Relaxed structures: amorphous Ni51Al25W24

A learned potential made each cell by melting and quenching, and DFT then relaxed it at 0 K.

A cell of the glass, with its volume free (Al24Ni49W23), relaxed in r2SCAN:
96
Lattice="10.701 0 0 0 10.701 0 0 0 10.701" pbc="T T T"
Ni 0.287 2.817 0.278
Ni 3.78 5.195 0.337
W 10.578 6.93 0.329
Al 8.76 8.94 0.564
Al 2.581 7.201 0.747
W 10.075 0.562 0.814
Ni 6.437 9.187 0.809
W 7.843 6.31 0.91
Al 6.805 0.974 0.995
Al 2.796 3.124 1.161
Ni 5.228 3.125 1.152
Ni 1.824 0.906 1.295
Ni 1.364 4.912 1.29
W 5.221 7.029 1.398
W 0.884 9.076 1.401
Ni 3.815 9.495 1.424
Ni 8.076 3.723 1.758
Ni 9.833 5.294 2.099
Al 4.226 1.259 2.351
Al 10.671 2.948 2.522
Ni 8.715 1.521 2.634
Ni 8.145 9.973 2.599
Al 6.165 4.702 2.729
W 3.546 5.44 2.768
Ni 6.994 7.849 2.801
Al 1.048 6.536 2.88
W 9.482 7.839 2.9
Al 5.621 9.748 3.006
Ni 6.407 2.102 3.233
Ni 10.571 10.686 3.16
Al 2.352 10.451 3.353
W 3.462 7.875 3.572
Ni 1.847 3.875 3.74
Ni 8.061 5.749 3.719
Ni 4.299 3.23 3.781
Ni 1.014 8.609 4.094
Al 8.332 3.253 4.216
Ni 10.238 4.741 4.343
Ni 5.524 6.546 4.27
Ni 4.76 0.658 4.618
Ni 0.115 1.973 4.629
Al 7.43 0.353 4.685
Ni 1.926 6.323 4.941
Ni 9.428 9.52 4.918
Al 7.66 7.819 4.967
W 2.59 1.977 5.152
Ni 6.215 4.302 5.186
Ni 5.524 8.92 5.232
W 10.231 6.998 5.43
Ni 0.89 10.571 5.47
Al 3.7 4.856 5.598
Al 3.256 9.822 5.768
Al 0.975 4.204 6.015
Ni 3.85 7.326 6.098
Al 8.35 5.029 6.198
Ni 7.359 2.286 6.292
Ni 9.662 3.101 6.312
W 4.852 2.592 6.472
Ni 1.528 8.217 6.465
W 5.998 6.285 6.66
Ni 7.715 9.457 6.693
W 9.325 0.662 6.763
W 5.804 0.159 6.936
Ni 0.952 1.776 6.99
Ni 1.992 5.941 7.218
Ni 8.143 7.244 7.164
Ni 10.032 8.88 7.275
Ni 2.603 3.463 7.461
Ni 5.596 8.438 7.706
Al 1.178 10.311 7.801
Ni 6.282 4.216 7.85
W 3.619 0.956 8.049
W 10.317 6.063 8.005
Ni 3.382 9.022 7.979
Al 8.466 3.157 8.3
Ni 0.143 3.583 8.41
Al 3.872 6.401 8.427
Ni 10.137 1.332 8.968
W 6.26 1.751 9.025
Ni 8.021 5.674 8.981
W 1.331 7.771 9.012
W 8.02 10.49 9.112
Ni 9.15 7.853 9.246
W 4.272 3.487 9.294
W 1.841 1.967 9.482
Al 6.846 7.839 9.541
W 1.791 4.946 9.588
Al 5.273 10.115 9.639
Ni 10.543 9.723 9.693
Ni 5.659 5.831 9.772
Ni 4.326 8.054 10.048
W 2.491 10.007 10.115
Al 6.901 3.995 10.377
Al 9.605 4.528 10.404
Ni 8.528 2.194 10.533
Ni 4.109 1.266 10.683

A cell of the glass, with its volume free (Al26Ni53W25), relaxed in r2SCAN:
104
Lattice="10.964 0 0 0 10.964 0 0 0 10.964" pbc="T T T"
Al 2.462 7.614 0.12
Al 4.01 1.347 0.168
Al 7.714 3.473 0.398
Ni 3.195 3.7 0.364
W 6.825 6.043 0.382
Ni 1.897 10.801 0.415
Ni 8.657 1.117 0.672
Ni 4.294 5.864 0.665
Ni 0.008 7.333 0.7
W 6.212 10.697 0.731
Ni 8.392 7.881 1.02
W 5.477 8.101 1.309
Ni 0.249 1.415 1.443
W 9.382 5.526 1.387
Al 10.446 10.14 1.376
W 5.341 3.613 1.792
Ni 0.732 3.905 1.913
Ni 1.361 8.846 1.93
W 3.716 9.854 1.863
Al 2.462 2.288 2.134
Al 9.487 2.905 2.148
Ni 8.009 9.868 2.125
Ni 3.254 7.275 2.405
W 6.995 1.715 2.525
Al 3.079 4.825 2.481
Ni 4.471 1.114 2.713
Ni 5.252 5.946 2.905
W 1.047 6.315 2.86
Al 9.919 7.875 2.856
Ni 1.919 0.153 3.005
Ni 9.331 0.66 3.021
W 7.49 4.585 3.088
W 7.31 7.334 3.261
Al 5.994 10.069 3.475
Al 0.305 1.884 3.829
Ni 0.013 9.889 3.805
W 10.074 4.987 3.971
Ni 4.712 8.159 4.017
Al 2.221 8.764 4.094
Ni 1.663 3.962 4.221
Ni 8.982 2.681 4.407
Al 8.664 9.486 4.374
W 4.517 3.952 4.586
Ni 7.511 0.58 4.739
Al 2.733 1.828 4.725
Ni 3.775 10.435 4.732
Ni 6.753 2.933 4.821
W 3.014 6.172 4.914
Ni 0.197 7.464 4.875
Al 5.253 1.266 4.972
Ni 9.865 0.6 5.295
Al 5.836 6.439 5.272
W 8.717 6.835 5.434
Ni 6.639 8.764 5.518
Ni 1.37 0.055 5.621
Ni 10.941 2.933 5.96
W 0.584 5.338 6.093
Ni 10.334 9.42 6.099
Ni 9.005 4.364 6.191
Ni 2.724 3.751 6.444
Ni 6.73 4.679 6.404
Ni 1.868 8.468 6.367
W 8.11 2.072 6.716
Ni 4.282 7.648 6.705
Al 8.194 10.294 6.741
Ni 3.597 1.27 6.792
Ni 5.979 0.083 6.858
Al 3.635 9.974 7.185
Al 4.575 5.17 7.328
W 5.622 2.662 7.366
Al 1.348 1.871 7.544
Al 10.833 7.712 7.461
Ni 8.297 8.006 7.494
Ni 10.104 0.908 7.557
Al 2.407 6.511 7.653
Al 0.912 10.157 7.847
Ni 9.708 5.765 7.919
Al 6.022 8.823 7.859
Al 10.054 3.339 8.352
Ni 1.19 4.334 8.372
W 6.996 6.19 8.403
Ni 7.537 3.788 8.514
Ni 9.616 9.677 8.523
W 3.438 2.944 8.786
Ni 2.485 8.636 8.85
Ni 4.873 0.745 8.914
Ni 2.512 0.393 9.141
Al 7.169 10.88 9.125
Ni 8.54 1.788 9.321
Ni 0.79 6.777 9.382
W 4.75 7.055 9.464
Ni 2.968 5.335 9.634
W 9.314 7.488 9.783
W 10.631 0.601 9.937
W 5.385 4.245 9.956
Ni 8.819 5.077 9.976
Ni 6.908 8.471 10.056
Ni 0.394 9.149 10.137
W 4.313 9.648 10.182
W 1.412 2.353 10.426
Ni 6.36 1.869 10.462
Ni 8.774 9.869 10.691
Al 0.779 5.05 10.847
Ni 10.122 3.225 10.871

A cell of the glass, with its volume free (Al24Ni49W23), relaxed in r2SCAN:
96
Lattice="10.6955 0 0 0 10.6955 0 0 0 10.6955" pbc="T T T"
Ni 4.032 9.884 0.018
Ni 10.615 3.834 0.068
Ni 10.34 7.689 0.061
Ni 6.016 0.144 0.636
W 6.456 2.506 0.825
Al 5.614 8.073 0.782
Ni 8.226 4.614 0.946
W 8.072 9.608 0.922
W 3.956 3.778 0.97
Al 9.149 1.94 1.207
Ni 8.087 7.159 1.213
Ni 3.572 6.388 1.411
Al 3.774 1.092 1.458
Al 1.189 2.337 1.502
Al 10.238 5.762 1.472
Al 6.043 5.391 1.646
Ni 1.486 10.558 1.732
Ni 1.336 7.355 1.853
Ni 1.77 4.735 1.984
W 3.176 8.804 2.114
Al 9.925 8.302 2.51
Ni 9.87 0.016 2.556
Ni 10.068 3.708 2.633
Al 5.496 9.819 2.878
Ni 5.396 1.634 3.049
Ni 5.155 7.292 3.008
Al 7.597 0.642 3.085
W 7.424 3.365 3.11
Ni 3.055 2.7 3.153
Ni 7.647 8.578 3.203
Ni 4.036 4.871 3.262
W 8.225 5.985 3.384
Ni 3.219 0.195 3.564
Ni 0.184 6.286 3.688
Al 2.64 6.677 3.843
W 0.947 1.138 3.931
W 1.165 9.139 4.103
Al 1.199 4.034 4.153
Ni 6.075 5.268 4.321
W 9.36 2.172 4.558
Ni 4.01 8.84 4.658
Al 4.989 3.2 4.819
Ni 9.295 7.656 4.902
Ni 9.628 4.741 5.012
Ni 6.686 9.861 4.978
Al 6.247 7.612 5.057
W 9.213 10.181 5.085
Al 4.849 0.575 5.209
Ni 6.935 1.65 5.303
Ni 2.663 1.9 5.426
Ni 4.238 6.327 5.662
Al 7.541 3.825 5.881
Ni 1.21 5.987 5.92
Ni 7.658 6.113 6
Al 2.66 10.301 6.071
Ni 0.511 3.074 6.202
W 2.893 4.166 6.281
W 0.373 0.687 6.45
Al 2.582 7.821 6.377
Ni 0.221 8.672 6.446
Ni 5.406 4.565 6.904
Ni 7.879 8.388 6.872
Ni 4.463 2.124 7.024
Al 9.735 6.44 6.961
W 5.05 9.164 7.024
Al 7.29 0.009 7.079
Ni 8.816 1.819 7.073
Ni 9.509 4.076 7.483
Ni 2.117 2.123 7.849
W 5.837 6.887 7.778
Ni 3.15 6.033 7.943
Ni 9.484 10.154 7.905
W 6.511 2.546 8.119
Ni 7.523 5.094 8.133
Ni 3.485 0.176 8.202
W 1.053 4.509 8.269
Ni 1.242 9.964 8.369
W 0.911 7.457 8.54
Al 3.856 3.845 8.729
Ni 5.665 0.351 8.754
W 3.462 8.432 8.862
W 10.565 1.668 9.084
Al 8.645 8.305 9.212
Ni 6.357 8.867 9.38
W 7.976 0.631 9.607
W 8.454 3.23 9.585
Al 9.518 5.739 9.583
Ni 4.331 1.867 9.923
Ni 5.975 4.237 9.872
Al 4.473 6.096 9.994
Ni 6.927 6.46 10.022
Al 2.152 0.627 10.105
Ni 2.106 3.094 10.144
W 1.714 5.882 10.378
Ni 1.793 8.798 10.667
W 10.413 10.23 10.674

A cell of the glass, with its volume free (Al26Ni53W25), relaxed in r2SCAN:
104
Lattice="10.9855 0 0 0 10.9855 0 0 0 10.9855" pbc="T T T"
W 2.615 7.854 0.01
Al 8.177 0.985 0.215
Ni 3.705 1.557 0.508
Ni 5.74 0.066 0.56
W 1.655 3.216 0.759
W 7.703 9.464 0.9
W 6.809 4.85 1.014
Ni 10.154 8.48 0.965
Ni 3.551 10.133 1.216
Al 6.056 2.236 1.319
W 2.649 5.629 1.441
Al 1.652 0.556 1.465
Al 8.895 6.642 1.489
Al 10.106 10.684 1.738
Al 6.36 7.458 1.759
Ni 9.975 4.492 1.856
Ni 0.308 6.548 2.001
Ni 10.689 2.08 2.272
W 3.852 3.56 2.305
W 1.312 8.836 2.278
W 3.787 7.936 2.428
Ni 7.784 0.471 2.517
Al 8.316 2.94 2.511
Ni 5.06 5.748 2.699
Ni 4.536 1.096 2.755
W 5.685 9.859 2.911
W 1.069 4.163 3.179
Ni 2.311 1.941 3.306
Ni 6.144 3.71 3.325
Ni 7.455 5.94 3.292
W 8.014 8.821 3.435
Ni 10.249 8.159 3.562
Al 2.997 10.484 3.577
Ni 0.645 0.032 3.701
Al 9.866 5.78 3.997
Al 3.17 5.842 4.146
Al 9.47 0.851 4.247
Al 6.356 1.489 4.248
Ni 1.182 6.874 4.173
Ni 9.709 3.382 4.38
Al 5.818 7.449 4.441
Ni 3.147 8.28 4.787
Ni 0.687 2.217 4.899
Ni 7.495 10.673 5.028
Al 7.544 4.395 5.1
Ni 4.085 1.416 5.228
Ni 5.098 5.228 5.188
W 0.868 9.07 5.292
Al 3.093 3.548 5.353
Ni 8.244 7.067 5.372
Ni 0.768 4.876 5.508
W 4.783 10.065 5.517
Ni 9.418 9.233 5.632
Ni 2.206 0.06 5.727
Ni 5.782 3.092 5.854
Ni 10.82 0.378 6.278
W 8.401 2.035 6.438
Ni 9.344 4.906 6.35
Al 10.429 7.01 6.386
Ni 4.628 7.437 6.503
Al 6.957 8.882 6.482
W 2.168 6.643 6.764
Al 10.832 3.212 6.918
Ni 6.757 5.919 6.872
W 6.127 0.815 7.017
Ni 1.868 1.933 7.005
Ni 8.601 10.653 7.326
Ni 2.098 4.183 7.45
W 2.58 9.161 7.407
Ni 4.172 2.799 7.618
Ni 3.708 0.45 7.655
W 4.496 5.222 7.815
W 10.873 9.298 7.823
Ni 5.01 9.417 7.966
Al 6.587 3.322 8.086
Ni 8.491 8.294 8.076
Ni 0.087 5.452 8.214
Al 8.643 5.964 8.342
Al 10.216 1.233 8.503
Ni 9.056 3.521 8.536
Ni 1.41 0.156 8.561
Al 6.112 7.413 8.645
Ni 3.743 7.46 8.85
Ni 7.865 1.312 8.878
Ni 1.277 7.469 8.955
Ni 0.556 3.296 9.325
Al 2.636 2.15 9.373
Ni 6.599 5.205 9.412
W 6.836 10.102 9.373
Ni 5.335 1.429 9.454
W 2.53 5.153 9.577
Ni 10.038 7.422 9.739
W 9.386 9.908 9.885
Al 3.711 10.438 9.867
Ni 7.356 3.068 10.419
W 4.569 3.743 10.539
Ni 8.824 5.145 10.533
Ni 7.58 7.395 10.477
W 0.919 9.644 10.548
Ni 0.11 1.097 10.718
Al 0.215 5.572 10.794
Ni 5.233 8.674 10.841
Al 9.815 3.071 10.956
W 4.841 6.237 10.96

A cell of the glass, with its volume free (Al24Ni49W23), relaxed in r2SCAN:
96
Lattice="10.7126 0 0 0 10.7126 0 0 0 10.7126" pbc="T T T"
Al 5.674 7.912 0.104
Ni 6.243 10.178 0.057
Ni 2.296 4.966 0.286
Ni 8.287 8.883 0.29
W 6.219 3.478 0.652
Ni 9.546 2.226 0.815
Al 2.229 7.316 0.794
Al 3.833 9.735 0.974
Al 4.591 5.683 1.196
Ni 1.42 9.488 1.163
Ni 0.322 6.012 1.576
W 3.828 3.181 1.717
W 8.95 4.566 1.733
Ni 2.648 1.014 1.844
W 5.53 1.124 1.782
Al 0.954 3.279 1.92
W 8.228 0.099 1.974
Al 7.531 7.331 1.954
Ni 0.171 0.648 2.205
W 9.981 8.834 2.188
Ni 5.925 9.24 2.324
Ni 6.645 5.207 2.45
Ni 2.518 5.586 2.572
Ni 6.946 2.877 3.02
Al 1.497 7.67 3.233
W 9.365 2.425 3.283
Ni 9.375 6.684 3.311
Al 4.624 7.336 3.303
Ni 1.751 10.083 3.527
Ni 4.551 4.881 3.646
Al 4.108 10.421 3.678
Ni 2.567 3.414 3.802
Ni 4.755 2.195 4.013
W 0.306 4.808 4.028
W 6.71 0.505 4.056
Ni 8.447 4.515 4.257
Al 8.201 8.684 4.307
Ni 9.578 10.663 4.278
W 0.809 1.804 4.385
Ni 6.936 6.598 4.355
Ni 5.832 8.854 4.82
Al 6.312 4.166 4.973
W 2.602 6.009 5.048
Ni 0.178 7.624 5.131
Ni 8.139 2.13 5.323
Ni 2.909 1.184 5.399
W 3.159 8.549 5.369
Al 0.94 10.075 5.691
Al 3.961 3.596 5.833
Al 9.079 6.103 5.816
Ni 4.952 0.169 5.97
Ni 1.681 3.636 6.001
W 5.022 6.567 5.956
Al 10.025 3.352 6.283
Ni 5.981 2.224 6.401
W 7.518 10.611 6.376
Ni 9.925 0.865 6.545
Ni 7.393 7.7 6.562
Ni 0.649 5.614 6.746
Ni 7.773 4.032 6.77
Al 9.543 8.993 6.78
Al 1.431 1.543 7.232
Al 5.523 8.999 7.21
W 1.283 7.975 7.341
Ni 5.381 4.625 7.443
Al 3.126 10.331 7.603
Ni 3.8 2.085 7.747
Al 3.113 5.615 7.659
Ni 8.199 1.973 7.81
Ni 3.591 7.895 7.81
Ni 9.593 6.991 7.992
Ni 0.505 10.264 8.219
Ni 9.798 4.588 8.347
Ni 6.173 0.39 8.413
Al 7.562 5.646 8.35
W 1.524 3.772 8.513
Ni 5.656 6.926 8.498
Al 6.266 2.885 8.692
Ni 8.743 10.485 8.667
Al 7.661 8.347 8.838
W 10.291 2.074 9.084
W 0.911 6.216 9.341
Ni 4.502 9.451 9.373
Ni 2.206 8.7 9.578
W 4.162 4.071 9.694
Ni 3.745 6.638 9.869
Ni 10.471 8.439 9.862
W 1.972 0.374 10.044
Ni 8.327 3.788 10.004
W 4.414 1.368 10.158
W 7.659 1.316 10.331
W 9.218 6.381 10.536
Ni 2.067 2.623 10.626
Ni 10.686 4.153 10.593
Ni 6.751 5.813 10.643
Al 10.086 10.614 10.707

A cell of the glass, with its volume free (Al26Ni53W25), relaxed in r2SCAN:
104
Lattice="10.9994 0 0 0 10.9994 0 0 0 10.9994" pbc="T T T"
W 5.442 5.126 0.023
Ni 7.126 2.812 0.062
Ni 9.502 3.911 0.38
Ni 2.986 6.43 0.425
Al 3.7 0.086 0.501
Ni 1.388 0.79 0.672
Ni 0.435 9.539 0.832
Al 9.309 10.403 0.911
Ni 7.337 9.164 1.098
Ni 0.601 7.112 1.244
Ni 5.076 2.726 1.3
Al 1.249 4.842 1.298
Al 2.643 8.598 1.339
W 6.4 0.516 1.488
Ni 0.112 2.624 1.609
Ni 9.451 6.056 1.631
Ni 4.862 9.377 1.707
W 8.636 1.918 1.765
Al 2.681 2.44 1.79
Al 7.521 4.521 1.754
Ni 3.818 4.661 2.009
Ni 7.173 7.041 2.123
Al 4.644 6.928 2.272
Ni 9.521 8.414 2.366
Ni 2.407 10.631 2.679
Al 0.13 0.521 2.867
Ni 4.434 0.838 2.879
Ni 9.591 4.003 2.885
Ni 2.257 6.637 2.929
Ni 8.391 10.773 2.981
W 0.812 8.708 3.219
Ni 5.977 5.272 3.321
Al 0.031 5.924 3.619
Ni 6.049 10.101 3.639
W 5.006 3.145 3.748
Ni 6.8 1.491 3.785
Ni 0.699 3.018 3.799
Al 2.584 4.33 3.948
Al 7.972 8.78 4.118
Ni 9.411 1.743 4.173
W 8.347 6.013 4.24
W 3.895 8.859 4.213
Ni 6.021 7.544 4.269
Ni 7.55 3.687 4.378
Al 2.597 1.605 4.468
Ni 3.972 6.184 4.544
Ni 10.069 10.227 4.58
Ni 10.126 7.974 4.793
Al 5.015 0.677 5.241
Al 9.961 3.906 5.196
W 1.699 10.117 5.222
Al 1.793 7.313 5.375
Al 7.965 0.26 5.499
Ni 1.221 4.899 5.698
Ni 3.826 3.314 5.914
W 5.968 5.286 5.924
Ni 6.378 9.448 5.965
Ni 1.103 2.436 6.198
Al 6.467 2.617 6.216
Al 10.586 0.554 6.39
W 10.138 6.292 6.436
W 7.547 7.343 6.399
Ni 4.763 7.549 6.393
Ni 4.154 9.995 6.49
Ni 8.946 2.415 6.67
Al 3.319 5.553 6.748
Ni 8.842 9.416 6.89
W 0.33 8.918 7.193
W 2.274 0.504 7.312
W 8.183 4.699 7.26
Ni 4.561 1.692 7.637
W 0.029 4.04 7.737
Ni 1.255 6.471 7.683
W 2.832 8.541 7.839
W 6.331 10.979 7.848
Ni 8.704 0.585 8.031
Al 2.643 3.351 8.155
W 5.287 4.153 8.289
Ni 5.468 8.64 8.397
Ni 0.311 1.447 8.522
Ni 7.006 2.359 8.52
Ni 9.421 7.57 8.524
Al 6.606 6.456 8.688
Ni 4.074 10.658 8.885
Al 9.216 2.806 9.197
W 3.942 6.382 9.158
W 10.104 10.025 9.252
Al 7.647 8.934 9.377
Ni 1.721 5.184 9.641
W 10.196 5.498 9.596
Ni 2.743 1.565 9.712
Ni 7.657 4.565 9.683
W 1.564 10.356 9.683
W 1.207 7.693 9.847
Al 5.174 1.8 10.007
Al 7.789 0.647 10.188
Ni 3.62 8.766 10.233
W 0.765 3.084 10.297
Ni 5.837 10.231 10.401
Ni 3.397 3.775 10.65
Ni 10.161 1.25 10.76
Ni 7.835 6.563 10.859
W 5.643 7.698 10.926
Al 9.693 7.947 10.989
